Relaxed surfaces of ScSnO2 (R-3m)

Miller indices refer to the conventional cell with roughly a = 3.2 Å, c = 20.2 Å. A slab's termination, or an adsorbate's site, needn't be the most stable one. Unless it was free, the lattice is the bulk crystal's, which may come from another functional.

A (0001) slab (4 O, 2 Sc and 2 Sn atoms), relaxed in r2SCAN with the first 3 atoms held:
8
Lattice="3.2043 0 0 -1.6022 2.775 0 0 0 25.9832" pbc="T T F"
Sn 0 1.85 11.843
O 0 1.85 14.141
Sc 0 0 15.188
O 0 0 7.759
Sc 1.602 0.925 8.508
O 0 1.85 9.829
O 1.602 0.925 16.281
Sn 1.602 0.925 18.431

A (0 1 -1 11) slab (28 O, 14 Sc and 14 Sn atoms), relaxed in r2SCAN:
56
Lattice="3.2043 0 0 0 24.3555 0 0 0 25.5724" pbc="T T F"
Sn 0 5.907 7.539
O 0 21.278 7.824
O 1.602 9.217 8.049
Sc 1.602 22.466 8.255
Sc 0 10.459 8.464
O 0 23.845 8.547
O 1.602 11.785 8.79
Sn 1.602 3.479 9.035
Sn 0 15.458 9.054
O 0 6.818 9.394
O 1.602 18.81 9.352
Sc 0 20.073 9.452
Sc 1.602 8.214 9.816
Sn 0 0.78 10.145
O 1.602 21.514 10.058
O 0 9.504 10.269
Sn 1.602 13.078 10.445
O 1.602 4.482 10.84
O 0 16.526 10.824
Sc 1.602 17.974 11.179
Sc 0 5.892 11.406
O 0 19.249 11.575
O 1.602 7.171 11.675
Sn 1.602 22.75 11.832
Sn 0 10.875 12.179
O 0 2.163 12.465
O 1.602 14.323 12.476
Sc 1.602 3.487 12.786
Sc 0 15.665 12.786
O 0 4.812 13.107
O 1.602 17.007 13.097
Sn 0 20.454 13.393
Sn 1.602 8.58 13.741
O 1.602 24.159 13.898
O 0 12.081 13.997
Sc 0 1.082 14.167
Sc 1.602 13.356 14.393
O 1.602 2.492 14.732
O 0 14.804 14.749
Sn 1.602 18.251 15.128
O 0 21.826 15.304
Sn 0 6.195 15.427
O 1.602 9.816 15.515
Sc 1.602 23.116 15.756
Sc 0 11.257 16.121
O 0 0.156 16.178
O 1.602 12.519 16.221
Sn 1.602 3.496 16.537
Sn 0 15.871 16.518
O 1.602 19.545 16.782
O 0 7.485 17.025
Sc 0 20.871 17.109
Sc 1.602 8.864 17.318
O 1.602 22.113 17.523
O 0 10.052 17.749
Sn 0 1.067 18.033

A (01-12) slab (12 O, 6 Sc and 6 Sn atoms), relaxed in r2SCAN:
24
Lattice="3.2043 0 0 0 6.9416 0 0 0 29.4982" pbc="T T F"
O 0 0.492 7.6
Sn 0 2.604 7.82
Sc 1.602 6.285 8.22
O 0 4.988 8.702
O 1.602 6.718 10.184
Sn 1.602 2.069 10.628
Sc 0 5.427 10.744
O 1.602 4.188 11.361
O 0 5.982 12.8
Sn 0 1.256 13.356
Sc 1.602 4.733 13.426
O 0 3.476 14.016
O 1.602 5.23 15.482
Sn 1.602 0.509 16.142
Sc 0 3.974 16.072
O 1.602 2.724 16.698
O 0 4.518 18.137
Sc 1.602 3.28 18.754
Sn 0 6.637 18.87
O 0 1.989 19.314
O 1.602 3.718 20.796
Sc 0 2.422 21.279
Sn 1.602 6.102 21.678
O 1.602 1.272 21.898

A (01-18) slab (14 O, 7 Sc and 7 Sn atoms), relaxed in r2SCAN:
28
Lattice="3.2043 0 0 0 9.9762 0 0 0 26.3795" pbc="T T F"
O 0 8.353 7.541
Sn 1.602 4.81 7.657
Sc 1.602 9.636 7.764
O 0 1.031 7.881
Sn 0 2.576 9.297
O 1.602 6.134 9.258
Sc 0 7.601 9.426
O 1.602 8.938 9.681
O 0 4.161 11.194
Sn 1.602 0.635 11.338
Sc 1.602 5.515 11.341
O 0 6.92 11.465
O 1.602 2.098 13.021
Sc 0 3.485 13.19
Sn 0 8.473 13.19
O 1.602 4.872 13.358
O 0 0.05 14.914
Sc 1.602 1.455 15.038
Sn 1.602 6.335 15.042
O 0 2.808 15.185
O 1.602 8.008 16.698
Sc 0 9.345 16.953
O 1.602 0.836 17.121
Sn 0 4.394 17.083
O 0 5.939 18.498
Sc 1.602 7.31 18.616
Sn 1.602 2.16 18.723
O 0 8.593 18.839

A (0001) slab (12 O, 6 Sc and 6 Sn atoms), relaxed in r2SCAN with the first 9 atoms held:
24
Lattice="5.5501 0 0 2.775 4.8065 0 0 0 28.2811" pbc="T T F"
O 1.85 0 11.843
O 4.625 1.602 11.843
O 1.85 3.204 11.843
Sn 1.85 0 14.141
Sn 4.625 1.602 14.141
Sn 1.85 3.204 14.141
O 1.85 0 16.438
O 4.625 1.602 16.438
O 1.85 3.204 16.438
Sn 2.774 1.601 7.636
Sn 2.775 4.805 7.636
O 0 0 9.718
O 2.775 1.602 9.718
O 5.55 3.205 9.826
Sc 6.446 1.651 10.805
Sc 3.757 3.204 10.805
Sc 6.447 4.757 10.806
Sc 2.763 1.603 17.398
Sc 5.557 3.216 17.4
Sc 2.782 4.796 17.398
O 3.782 0.141 18.573
O 6.311 1.602 18.574
O 3.782 3.062 18.574
Sn 4.625 1.602 19.93
